Relaxed structures from a DFT study of interstitial H near the interface of HfO2/SiO2 on Si(110)

They can include metastable forms and reference structures, such as a clean host or a free molecule. Learned potentials proposed many of the starting structures, and made any amorphous part.

A periodic cell (H5Hf34O130Si122, net moment 1 μB), relaxed in HSE06:
291
Lattice="10.8885 0 0 0 11.549 0 -0.6497 0.8591 35.8661" pbc="T T T"
Si 2.361 5.842 0.232
Si 6.693 3.936 0.329
Si 7.961 5.978 0.289
Si 1.134 7.896 0.348
Si 6.661 7.96 0.265
Si 2.516 9.85 0.267
Si 7.848 10.031 0.342
Si 6.429 0.37 0.525
Si 8.046 2.031 0.51
Si 1.154 0.173 0.62
Si 1.043 3.947 0.604
Si 2.382 2.096 0.791
Si 3.888 5.947 2.116
Si 5.266 7.891 2.201
Si 3.844 9.779 2.243
Si 5.314 4.051 2.274
Si 9.25 5.978 2.302
Si 10.651 7.906 2.295
Si 9.234 9.825 2.301
Si 5.141 0.18 2.421
Si 9.378 2.081 2.418
Si 10.672 0.125 2.477
Si 3.918 2.162 2.466
Si 10.604 4.062 2.475
Si 2.534 5.971 4.131
Si 6.612 4.055 4.234
Si 7.941 5.99 4.24
Si 1.134 7.878 4.212
Si 6.549 7.876 4.195
Si 2.514 9.78 4.208
Si 7.924 9.781 4.245
Si 1.199 0.176 4.302
Si 6.591 0.169 4.265
Si 2.505 2.146 4.315
Si 7.936 2.102 4.264
Si 1.155 4.069 4.312
Si 5.234 4.046 6.141
Si 3.858 5.96 6.107
Si 5.214 7.876 6.119
Si 3.882 9.803 6.137
Si 5.225 0.19 6.165
Si 10.682 0.179 6.163
Si 3.88 2.124 6.208
Si 9.325 2.115 6.18
Si 10.68 4.053 6.229
Si 9.317 5.974 6.151
Si 10.695 7.88 6.157
Si 9.317 9.797 6.155
Si 6.567 7.878 8.036
Si 1.183 11.732 8.036
Si 2.53 2.117 8.116
Si 7.957 2.119 8.105
Si 6.595 4.041 8.059
Si 2.532 5.949 8.078
Si 7.945 5.972 8.051
Si 1.189 7.891 8.064
Si 2.538 9.813 8.074
Si 7.932 9.797 8.069
Si 6.59 11.741 8.072
Si 1.166 4.035 8.151
Si 9.376 5.988 9.909
Si 10.655 11.721 9.869
Si 9.364 2.114 10.011
Si 5.271 4.018 10.004
Si 3.88 5.921 10.035
Si -0.177 7.908 9.967
Si 5.209 7.876 9.958
Si 3.874 9.817 10.032
Si 9.314 9.806 9.975
Si 5.231 11.744 9.986
Si 3.858 2.128 10.05
Si 10.685 4.063 10.074
Si 1.089 11.728 11.747
Si 6.824 4.014 11.795
Si 8.056 5.989 11.801
Si 6.673 7.869 11.778
Si 2.335 2.163 11.871
Si 1.211 7.857 11.866
Si 8 9.815 11.933
Si 6.638 11.76 11.855
Si 8.073 2.049 11.975
Si 2.513 5.932 11.989
Si 2.48 9.835 11.96
Si 0.996 4.065 12.124
Si 5.344 4.095 13.518
Si 5.12 0.424 13.602
Si 3.809 2.337 13.609
Si 5.355 8.002 13.672
Si 4.062 9.912 13.723
Si -0.16 11.709 13.693
Si 4.045 6 13.796
Si 9.253 5.991 13.802
Si -0.105 7.777 13.772
Si 9.465 9.684 13.822
Si 9.198 1.897 14.097
Si 10.419 3.989 14.139
O 1.205 11.864 14.661
H 5.831 0.648 14.862
H 8.267 6.204 14.898
O 6.321 8.345 14.957
O 3.284 2.778 15.142
O 5.623 3.958 15.183
O 0.813 7.801 15.171
O 3.496 5.472 15.291
O 8.729 9.329 15.261
O 3.818 9.693 15.349
O 8.228 1.475 15.389
O 0.237 4.222 15.641
Si 4.106 4.033 15.84
Si 7.256 9.229 15.922
O 6.843 10.789 16.118
Si 1.241 11.532 16.228
O 0.416 10.15 16.367
Si 0.905 8.62 16.548
Si 7.618 0.584 16.619
Si 3.423 9.898 16.878
O 2.684 11.34 16.913
O 0.51 1.145 17.015
Si -0.122 4.501 17.178
O 2.395 8.671 17.177
O 9.412 5.382 17.346
O 7.186 8.484 17.338
O 4.065 3.926 17.43
O 6.543 1.419 17.523
O 8.797 11.659 17.628
O -0.069 8.028 17.663
O 10.442 3.172 18.031
O 1.069 5.261 17.973
O 4.512 9.908 18.074
Si 0.5 1.934 18.396
O 7.071 5.887 18.639
Si 8.66 5.756 18.701
O 1.958 2.315 19.003
Si 6.541 1.811 19.1
O 8.998 7.33 19.16
Hf 6.879 7.942 19.168
Si 10.494 8.009 19.221
O 7.329 3.177 19.329
Hf 3.673 3.725 19.341
Hf 9.148 11.147 19.478
O -0.082 1.022 19.638
Si 1.269 5.555 19.574
Si 4.245 9.49 19.637
O 5.037 2.064 19.748
O 4.801 7.918 19.662
O 2.853 5.579 19.809
O 7.744 9.636 19.858
O 7.296 0.628 19.961
O 0.612 6.996 19.961
O 10.399 9.448 19.953
O 9.018 4.989 20.081
O 2.76 9.805 20.13
O 0.599 4.388 20.461
O 5.042 4.789 20.5
Hf 7.02 4.558 20.715
O 5.264 10.146 20.701
O 6.726 6.725 21.005
Hf 1.645 1.463 21.061
O 3.028 2.951 21.126
Hf 4.525 6.653 21.408
O 9.062 11.295 21.52
Hf 6.944 10.766 21.577
O 3.208 12.033 21.785
Hf 10.129 4.673 21.914
Hf 4.628 2.102 21.959
O 3.129 7.977 22.023
O 0.753 11.205 21.981
O 6.424 3.067 22.054
O 9.58 7.457 22.087
Hf 2.521 10.003 22.138
Hf 10.024 9.443 22.217
O 8.11 5.035 22.513
O 7.821 9.212 22.567
O 5.699 12.013 22.619
O 9.488 2.888 22.686
O 1.053 2.157 22.819
O 3.436 5.587 22.783
Hf 7.769 7.132 22.797
O 0.981 8.789 22.933
O 0.554 5.562 22.977
O 5.642 7.404 23.093
Hf 10.178 0.886 23.234
Hf 1.821 6.986 23.44
O 3.805 2.892 23.709
Hf 7.619 2.916 23.739
O 3.83 10.029 23.751
O 8.282 0.993 23.895
O 9.818 10.496 23.88
O 6.029 4.694 24.441
Hf 4.062 4.838 24.509
Hf 4.92 8.5 24.609
O 6.329 10.132 24.625
Hf 5.014 11.684 24.57
Hf 1.957 2.296 24.726
O 8.38 6.743 24.74
O 6.104 1.875 24.805
O 3.371 7.124 24.826
O 0.243 1.149 25.008
O 3.178 0.78 25.252
O 2.139 4.281 25.251
O 0.732 6.816 25.349
Hf 8.319 10.554 25.413
O 8.006 3.531 25.632
Hf 7.202 5.458 25.997
O 5.915 7.097 25.988
O 9.744 9.23 25.998
Hf 9.845 7.353 26.101
O 8.939 12.037 26.483
O 3.952 5.423 26.623
O 4.552 9.239 26.584
O 5.294 11.805 26.633
Hf 6.516 2.347 26.739
Hf 1.815 5.69 26.775
O 1.659 2.059 26.876
O 7.403 9.861 27.078
Hf -0.05 12.08 27.053
O 4.473 2.565 27.183
O 8.646 6.151 27.308
Hf 3.307 0.812 27.41
O 6.298 4.277 27.392
Hf 4.504 7.351 27.443
O 1.786 10.849 27.381
O 0.211 4.69 27.559
O 2.492 7.55 27.596
Hf 5.755 10.219 27.913
O -0.078 7.443 27.969
Hf 1.172 9.053 28.271
Hf 4.459 4.199 28.38
O 2.521 4.574 28.444
O 6.891 1.607 28.505
O -0.359 1.78 28.478
O -0.441 10.466 28.497
Hf 1.108 3.064 28.681
Hf 9.851 5.696 28.947
O 5.349 8.523 28.935
O 4.968 6.074 29.002
O 4.334 11.453 29.02
O 2.694 1.858 29.268
O 8.386 4.563 29.637
O 8.1 11.274 29.687
Si 9.577 10.651 29.863
Si 7.367 1.141 29.963
O 0.31 4.354 30.146
O 1.781 8.948 30.08
O 4.788 3.301 30.245
O 9.327 9.189 30.405
Hf 4.159 1.157 30.604
O 8.391 2.176 30.635
O 9.754 6.736 30.63
Hf 5.388 7.231 30.616
O 6.081 0.9 30.9
O -0.418 11.526 30.876
Si 8.276 3.744 31.01
O 7.255 7.585 30.968
Si 8.816 7.901 31.203
O 4.012 8.367 31.395
Si 2.422 8.49 31.509
Si 5.309 4.06 31.625
O 0.482 2.321 31.703
Si 0.126 3.903 31.702
O 4.863 5.581 31.671
O 6.901 4.007 31.787
O 1.789 7.062 31.95
O 9.463 4.102 32.072
O 3.316 11.811 32.145
Si -0.197 0.905 32.162
O 4.654 3.023 32.703
O 1.171 4.652 32.709
O 2.04 9.535 32.66
O 8.959 8.271 32.769
O 9.296 1.099 32.949
O 0.875 11.778 33.139
Si 1.284 6.22 33.216
Si 2.308 11.045 33.158
O -0.206 6.578 33.675
H 2.248 3.556 33.812
Si 9.553 7.637 34.105
Si 4.386 3.026 34.31
O 2.76 3.016 34.434
Si 8.946 1.143 34.521
O 2.248 6.413 34.518
O 2.738 10.929 34.728
O 8.101 2.474 34.919
O 5.051 4.378 34.918
O 8.4 6.856 34.918
O 8.161 11.327 34.926
O 4.915 1.683 35.028
H 5.093 8.791 34.953
O 10.244 8.795 34.996
O -0.53 1.272 35.252
H -0.494 4.585 35.296

A periodic cell (H5Hf34O130Si122, charge -1), relaxed in HSE06:
291
Lattice="10.8885 0 0 0 11.549 0 -0.6497 0.8591 35.8661" pbc="T T T"
Si 2.343 5.873 0.188
Si 2.502 9.885 0.214
Si 7.982 6.009 0.266
Si 1.127 7.935 0.319
Si 6.64 7.96 0.302
Si 6.727 3.965 0.365
Si 7.813 10.017 0.433
Si 1.17 0.231 0.544
Si 8.047 2.038 0.547
Si 2.531 2.141 0.463
Si 1.06 3.953 0.545
Si 6.431 0.382 0.569
Si 3.866 5.96 2.102
Si 5.237 7.903 2.21
Si 3.826 9.802 2.215
Si 5.305 4.072 2.282
Si 9.3 5.981 2.265
Si 10.682 7.92 2.292
Si 9.277 9.846 2.319
Si 5.109 0.208 2.433
Si 9.397 2.096 2.432
Si 3.872 2.186 2.382
Si 10.721 0.165 2.453
Si 10.652 4.055 2.455
Si 2.543 5.981 4.129
Si 6.616 4.07 4.229
Si 7.965 5.994 4.201
Si 1.144 7.888 4.216
Si 6.569 7.888 4.173
Si 2.521 9.791 4.197
Si 7.943 9.803 4.245
Si 1.203 0.182 4.305
Si 6.592 0.184 4.254
Si 7.94 2.116 4.264
Si 2.493 2.159 4.275
Si 1.157 4.087 4.318
Si 5.246 4.058 6.136
Si 3.872 5.972 6.101
Si 9.315 5.983 6.133
Si 5.238 7.884 6.106
Si 3.895 9.807 6.122
Si 5.237 0.195 6.157
Si 10.68 0.188 6.16
Si 3.893 2.132 6.157
Si 9.324 2.123 6.181
Si 10.676 4.063 6.226
Si 10.697 7.888 6.154
Si 9.318 9.805 6.162
Si 7.95 5.976 8.039
Si 6.572 7.882 8.033
Si 1.192 11.735 8.024
Si 6.593 0.197 8.071
Si 2.537 2.124 8.074
Si 7.962 2.122 8.107
Si 1.172 4.042 8.139
Si 6.6 4.044 8.058
Si 2.542 5.955 8.071
Si 1.193 7.894 8.059
Si 2.548 9.814 8.06
Si 7.936 9.802 8.076
Si 9.384 5.984 9.895
Si 10.667 11.719 9.862
Si 3.859 2.128 10.021
Si 9.372 2.111 10.009
Si 5.276 4.017 9.999
Si 3.884 5.92 10.031
Si -0.172 7.907 9.962
Si 5.213 7.875 9.952
Si 3.876 9.816 10.024
Si 9.32 9.808 9.977
Si 5.233 11.743 9.982
Si 10.695 4.061 10.068
Si 1.095 11.722 11.743
Si 2.341 2.158 11.85
Si 6.831 4.007 11.788
Si 8.062 5.982 11.786
Si 6.681 7.864 11.769
Si 1.214 7.852 11.863
Si 8.004 9.812 11.936
Si 6.636 11.754 11.855
Si 8.079 2.04 11.973
Si 2.519 5.927 11.987
Si 2.486 9.829 11.955
Si 1.001 4.059 12.12
Si 5.35 4.086 13.509
Si 5.12 0.412 13.606
Si 3.816 2.329 13.593
Si 5.368 7.993 13.666
Si 4.067 9.896 13.722
Si -0.151 11.698 13.693
Si 4.054 5.992 13.793
Si 9.254 5.98 13.789
Si -0.105 7.767 13.767
Si 9.467 9.674 13.83
Si 9.202 1.882 14.098
Si 10.417 3.977 14.135
O 1.218 11.852 14.65
H 5.832 0.634 14.865
H 8.263 6.193 14.879
O 6.34 8.34 14.938
O 3.283 2.776 15.117
O 5.625 3.943 15.17
O 0.809 7.784 15.161
O 3.507 5.461 15.283
O 8.738 9.307 15.265
O 3.824 9.65 15.341
O 8.231 1.458 15.38
O 0.228 4.208 15.631
Si 4.11 4.019 15.839
Si 7.264 9.21 15.934
O 6.859 10.775 16.111
Si 1.259 11.517 16.221
O 0.427 10.137 16.345
Si 0.899 8.603 16.543
Si 7.638 0.565 16.628
Si 3.429 9.859 16.874
O 2.705 11.31 16.892
O 0.543 1.135 17.005
Si -0.133 4.479 17.176
O 2.39 8.643 17.165
O 9.396 5.352 17.336
O 7.176 8.455 17.335
O 4.071 3.899 17.42
O 6.563 1.404 17.52
O 8.829 11.642 17.612
O -0.081 8.021 17.652
O 10.448 3.142 18.017
O 1.056 5.251 17.951
O 4.514 9.856 18.066
Si 0.525 1.919 18.396
O 7.068 5.882 18.63
Si 8.654 5.741 18.698
O 1.978 2.306 18.996
Si 6.561 1.8 19.103
O 9.002 7.313 19.152
Hf 6.876 7.927 19.189
Si 10.498 7.989 19.219
O 7.335 3.176 19.313
Hf 3.699 3.703 19.353
Hf 9.177 11.125 19.477
O -0.052 0.994 19.625
Si 1.272 5.525 19.557
Si 4.255 9.442 19.638
O 5.059 2.043 19.746
O 4.8 7.87 19.665
O 2.853 5.534 19.781
O 7.775 9.625 19.816
O 7.33 0.617 19.947
O 0.623 6.973 19.939
O 10.421 9.426 19.949
O 9.02 4.978 20.073
O 2.781 9.783 20.14
O 0.594 4.365 20.441
O 5.051 4.781 20.513
Hf 7.03 4.544 20.721
O 5.311 10.097 20.661
O 6.75 6.712 21.009
Hf 1.667 1.429 21.073
O 3.051 2.923 21.122
Hf 4.552 6.635 21.474
O 9.085 11.272 21.51
Hf 6.973 10.739 21.556
O 3.233 12.007 21.788
Hf 10.149 4.68 21.913
Hf 4.643 2.09 21.991
O 6.447 3.048 22.04
O 3.133 7.944 22.017
O 0.774 11.168 21.985
O 9.615 7.425 22.102
Hf 10.052 9.425 22.238
Hf 2.548 9.972 22.16
O 8.123 5.019 22.516
O 7.842 9.178 22.514
O 5.727 11.975 22.58
O 9.525 2.887 22.666
O 1.077 2.125 22.816
O 3.478 5.569 22.84
Hf 7.794 7.119 22.812
O 0.597 5.534 22.97
O 1.009 8.77 22.964
O 5.672 7.4 23.11
Hf 10.204 0.871 23.252
Hf 1.848 6.96 23.481
O 3.808 2.883 23.704
Hf 7.658 2.925 23.724
O 3.89 9.988 23.734
O 8.332 1.01 23.91
O 9.805 10.472 23.887
O 6.041 4.688 24.452
Hf 5.077 11.65 24.542
Hf 4.072 4.777 24.585
O 6.391 10.111 24.636
O 6.147 1.847 24.716
Hf 4.958 8.474 24.663
Hf 1.965 2.281 24.751
O 8.381 6.755 24.752
O 3.396 7.146 24.845
O 0.25 1.137 25.013
O 3.203 0.721 25.154
O 2.109 4.276 25.266
O 0.728 6.798 25.36
Hf 8.353 10.574 25.503
O 8.017 3.532 25.621
Hf 7.204 5.451 26.028
O 5.916 7.08 26.029
O 9.756 9.228 26.043
Hf 9.852 7.342 26.127
O 8.974 12.078 26.548
O 3.919 5.409 26.648
O 4.559 9.228 26.617
O 5.356 11.817 26.612
Hf 6.5 2.372 26.669
O 4.485 2.689 26.774
Hf 1.778 5.668 26.837
O 1.68 2.025 26.852
O 7.389 9.889 27.128
Hf 0.016 12.127 27.115
Hf 3.379 0.807 27.277
O 8.665 6.116 27.316
O 6.292 4.294 27.398
O 1.771 10.865 27.383
Hf 4.487 7.296 27.488
O 2.482 7.565 27.615
O 0.227 4.673 27.671
O -0.074 7.421 27.972
Hf 5.72 10.196 27.97
Hf 1.137 9.062 28.272
Hf 4.423 4.051 28.363
O 2.533 4.665 28.523
O -0.491 10.47 28.523
O -0.157 1.746 28.627
O 6.652 1.81 28.554
O 3.197 2.14 28.819
Hf 1.277 3.073 28.901
O 5.394 8.465 28.948
Hf 9.823 5.662 29.007
O 4.916 5.99 29.029
O 4.238 11.424 28.982
O 7.998 11.462 29.558
O 8.256 4.698 29.759
Si 9.411 10.702 29.807
Si 7.198 1.268 29.971
O 1.706 8.959 30.093
O 0.178 4.306 30.228
O 4.755 3.363 30.348
O 8.931 9.273 30.304
Hf 4.008 1.262 30.539
O 9.76 6.875 30.579
Hf 5.342 7.157 30.634
O 8.22 2.282 30.686
H 2.103 2.502 30.666
O 5.928 0.939 30.908
O 10.3 11.49 30.896
Si 8.125 3.844 31.114
O 7.199 7.456 31.111
Si 8.729 7.945 31.176
O 3.974 8.363 31.33
Si 2.391 8.471 31.491
Si -0.012 3.893 31.801
Si 5.165 4.1 31.755
O 4.731 5.626 31.785
O 6.764 4.051 31.95
O 1.77 7.037 31.928
O 0.177 2.311 31.958
O 3.184 11.813 32.068
Si -0.372 0.829 32.208
O 9.327 4.209 32.153
O 1.048 4.669 32.749
O 9.012 8.383 32.718
O 2.033 9.488 32.68
O 4.428 3.116 32.847
O 9.099 0.926 32.982
Si 2.224 11.034 33.096
O 0.739 11.661 33.126
Si 1.258 6.212 33.201
O -0.198 6.67 33.715
Si 9.542 7.725 34.066
Si 4.32 3.063 34.46
O 2.243 6.434 34.5
Si 8.863 1.091 34.55
O 2.7 10.979 34.675
O 2.777 3.074 34.945
O 8.354 6.95 34.852
O 4.987 1.699 35.046
O 8.056 2.444 34.955
O 5.068 4.412 34.989
H 5.096 8.818 34.973
O 10.194 8.863 35.02
O 8.114 11.281 35.021
O -0.587 1.258 35.233
H -0.556 4.643 35.293

A periodic cell (H5Hf34O130Si122, charge -1), relaxed in HSE06:
291
Lattice="10.8885 0 0 0 11.549 0 -0.6497 0.8591 35.8661" pbc="T T T"
Si 2.428 5.871 0.132
Si 6.735 7.966 0.237
Si 6.8 3.95 0.33
Si 8.055 5.995 0.261
Si 1.206 7.917 0.309
Si 2.577 9.872 0.256
Si 7.913 10.041 0.26
Si 2.56 2.139 0.436
Si 1.234 0.205 0.549
Si 6.528 0.386 0.495
Si 8.159 2.035 0.468
Si 1.117 3.968 0.504
Si 3.948 5.957 2.053
Si 5.37 4.054 2.248
Si 5.334 7.898 2.165
Si 3.927 9.796 2.213
Si 9.343 9.866 2.212
Si 3.925 2.173 2.346
Si 9.356 5.988 2.263
Si 10.739 7.928 2.264
Si 5.204 0.215 2.376
Si 10.778 0.182 2.442
Si 9.456 2.111 2.397
Si 10.72 4.069 2.424
Si 2.611 5.987 4.087
Si 6.636 7.893 4.144
Si 6.656 0.19 4.219
Si 8.001 2.124 4.235
Si 6.668 4.07 4.207
Si 8.021 5.993 4.192
Si 1.206 7.894 4.187
Si 2.589 9.796 4.179
Si 8.01 9.811 4.165
Si 1.263 0.185 4.291
Si 2.557 2.158 4.25
Si 1.224 4.091 4.288
Si 5.293 0.199 6.125
Si 10.733 0.191 6.142
Si 3.946 2.135 6.138
Si 5.296 4.063 6.116
Si 3.925 5.98 6.073
Si 9.371 5.986 6.12
Si 5.294 7.892 6.077
Si 10.753 7.893 6.126
Si 3.948 9.813 6.111
Si 9.368 9.81 6.109
Si 9.38 2.13 6.157
Si 10.736 4.068 6.2
Si 1.233 0.191 8.015
Si 6.641 0.202 8.044
Si 6.645 4.05 8.044
Si 2.587 5.963 8.046
Si 7.998 5.982 8.024
Si 1.235 7.901 8.043
Si 6.618 7.888 8.012
Si 2.592 9.82 8.047
Si 7.986 9.807 8.035
Si 2.582 2.129 8.055
Si 8.01 2.129 8.085
Si 1.218 4.048 8.123
Si 9.421 5.993 9.887
Si 5.251 7.883 9.934
Si 10.705 11.726 9.854
Si 3.895 2.134 10.006
Si 9.409 2.119 9.998
Si 5.311 4.025 9.987
Si 3.918 5.929 10.014
Si -0.131 7.915 9.951
Si 3.912 9.823 10.016
Si 9.357 9.813 9.952
Si 5.271 11.749 9.955
Si -0.155 4.068 10.054
Si 1.121 11.73 11.745
Si 2.371 2.166 11.837
Si 6.854 4.015 11.787
Si 8.088 5.991 11.774
Si 6.703 7.872 11.762
Si 6.667 11.761 11.83
Si 1.243 7.864 11.864
Si 8.034 9.817 11.914
Si 8.106 2.049 11.962
Si 2.547 5.935 11.973
Si 2.52 9.84 11.955
Si 1.028 4.065 12.115
Si 5.375 4.093 13.517
Si 5.153 0.424 13.585
Si 3.84 2.337 13.584
Si 5.385 8 13.665
Si 4.096 9.912 13.732
Si -0.141 11.707 13.691
Si 4.074 5.997 13.787
Si 9.275 5.987 13.778
Si -0.086 7.776 13.769
Si 9.48 9.681 13.825
Si 9.207 1.887 14.101
Si 10.428 3.981 14.136
O 1.215 11.862 14.664
H 5.888 0.671 14.826
H 8.281 6.202 14.866
O 6.353 8.335 14.944
O 3.295 2.778 15.107
O 5.632 3.95 15.183
O 0.811 7.785 15.175
O 3.512 5.466 15.273
O 8.738 9.327 15.259
O 8.239 1.469 15.391
O 3.853 9.69 15.356
O 0.211 4.215 15.646
Si 4.109 4.024 15.838
Si 7.265 9.226 15.932
O 6.849 10.789 16.103
Si 1.242 11.523 16.233
O 0.419 10.137 16.352
Si 7.62 0.58 16.631
Si 0.902 8.607 16.556
Si 3.43 9.887 16.883
O 2.689 11.328 16.905
O 0.509 1.129 17.021
Si -0.172 4.479 17.188
O 2.4 8.659 17.161
O 9.357 5.353 17.343
O 7.17 8.488 17.344
O 4.041 3.907 17.422
O 6.539 1.412 17.526
O 8.795 11.645 17.632
O -0.068 8.024 17.674
O 10.397 3.137 18.019
O 1.009 5.244 17.98
O 4.499 9.896 18.092
Si 0.474 1.917 18.407
O 7.025 5.896 18.629
Si 8.611 5.75 18.701
O 1.924 2.315 19.01
Si 6.51 1.804 19.112
O 8.967 7.324 19.142
Hf 6.836 7.941 19.19
Si 10.465 7.992 19.231
O 7.287 3.177 19.333
Hf 3.65 3.698 19.352
Hf 9.118 11.125 19.497
O -0.108 1.003 19.643
Si 1.218 5.518 19.587
O 5.004 2.048 19.748
O 4.758 7.904 19.677
Si 4.217 9.48 19.66
O 2.8 5.537 19.805
O 7.72 9.626 19.862
O 7.271 0.62 19.965
O 0.568 6.966 19.971
O 10.373 9.43 19.962
O 8.967 4.99 20.082
O 2.736 9.807 20.148
O 0.538 4.356 20.468
O 4.998 4.796 20.503
Hf 6.97 4.555 20.726
O 5.253 10.131 20.705
O 6.694 6.727 21.007
Hf 1.599 1.453 21.098
O 2.998 2.936 21.135
Hf 4.478 6.646 21.453
O 9.033 11.284 21.528
Hf 6.913 10.774 21.605
O 3.16 12.023 21.817
Hf 10.076 4.68 21.927
Hf 4.569 2.1 22.03
O 3.071 7.963 22.032
O 0.709 11.179 21.997
O 6.367 3.064 22.056
O 9.538 7.447 22.103
Hf 9.989 9.436 22.249
Hf 2.479 9.989 22.168
O 8.05 5.032 22.52
O 7.778 9.207 22.573
O 5.643 11.987 22.635
O 9.448 2.906 22.703
O 1.006 2.135 22.845
O 3.387 5.576 22.816
Hf 7.726 7.129 22.818
O 0.516 5.55 22.982
O 0.939 8.777 22.977
O 5.6 7.402 23.101
Hf 10.118 0.885 23.262
Hf 1.768 6.969 23.489
O 3.727 2.894 23.741
Hf 7.56 2.925 23.749
O 3.788 10.007 23.771
O 8.214 1.012 23.856
O 9.757 10.49 23.901
O 5.942 4.688 24.462
Hf 3.982 4.835 24.571
Hf 4.878 8.477 24.645
Hf 4.977 11.662 24.609
O 6.29 10.102 24.662
O 6.026 1.875 24.779
Hf 1.892 2.272 24.804
O 8.316 6.733 24.752
O 3.341 7.112 24.836
O 0.175 1.144 25.026
O 3.139 0.759 25.277
O 2.054 4.252 25.309
O 0.686 6.741 25.385
Hf 8.281 10.479 25.479
O 7.923 3.523 25.647
Hf 7.142 5.45 26.037
O 5.836 7.072 26.017
O 9.709 9.163 26.014
Hf 9.802 7.281 26.145
O 8.907 11.989 26.471
O 4.473 9.217 26.606
Hf 6.402 2.368 26.734
O 3.833 5.393 26.69
O 5.284 11.812 26.654
O 1.584 2 26.931
Hf 1.684 5.589 26.898
O 7.36 9.817 27.139
Hf -0.08 12.07 27.076
O 4.375 2.564 27.195
O 8.589 6.101 27.322
Hf 3.228 0.808 27.449
O 6.176 4.298 27.39
O 1.735 10.813 27.376
Hf 4.416 7.306 27.475
O 2.417 7.499 27.627
O 0.106 4.609 27.684
Hf 5.681 10.179 27.923
O -0.114 7.375 27.989
Hf 1.119 9.029 28.258
Hf 4.356 4.17 28.446
O -0.451 1.735 28.5
O 6.824 1.77 28.522
O 2.413 4.469 28.54
O -0.498 10.403 28.5
O 5.316 8.479 28.947
Hf 0.941 3.021 29.003
O 4.324 11.429 29.026
Hf 9.773 5.67 29.083
O 4.837 6.054 29.059
O 2.651 1.791 29.305
O 8.148 11.472 29.589
O 8.145 4.76 29.763
Si 9.503 10.657 29.842
Si 7.36 1.274 29.949
O 1.8 9.053 30.042
O 4.677 3.308 30.337
O 0.091 4.406 30.26
O 8.95 9.269 30.359
Hf 4.167 1.153 30.593
O 8.334 2.33 30.643
O 9.715 6.886 30.634
Hf 5.308 7.236 30.664
O 6.094 0.943 30.889
O -0.403 11.358 30.911
Si 8.142 3.874 31.106
O 7.154 7.523 31.148
O 0.404 2.283 31.198
Si 8.703 7.959 31.234
O 4.019 8.499 31.413
Si 2.423 8.622 31.483
Si 5.155 4.086 31.729
O 4.742 5.619 31.729
O 6.744 3.977 31.915
O 1.803 7.205 31.903
Si -0.147 0.951 32.01
Si 0.031 3.801 31.994
O 9.327 4.24 32.127
O 3.445 11.816 32.177
O 1.278 4.787 32.494
O 1.979 9.662 32.624
O 4.411 3.123 32.824
O 8.992 8.366 32.777
O 9.361 1.107 32.856
O 0.999 12.028 33.037
Si 1.349 6.258 33.109
Si 2.338 11.144 33.13
H 0.034 3.068 33.317
O -0.127 6.637 33.652
Si 9.624 7.681 34.066
Si 8.999 1.115 34.419
Si 4.36 3.076 34.442
O 2.316 6.476 34.437
O 2.753 10.993 34.706
O 8.113 11.336 34.777
O 8.236 2.473 34.901
O 2.827 3.08 34.935
O 8.481 6.882 34.892
H 5.166 8.78 34.927
O 5.049 1.712 34.996
O 5.128 4.42 34.953
O -0.597 8.838 34.991
O -0.528 1.033 35.242
H -0.502 4.655 35.257
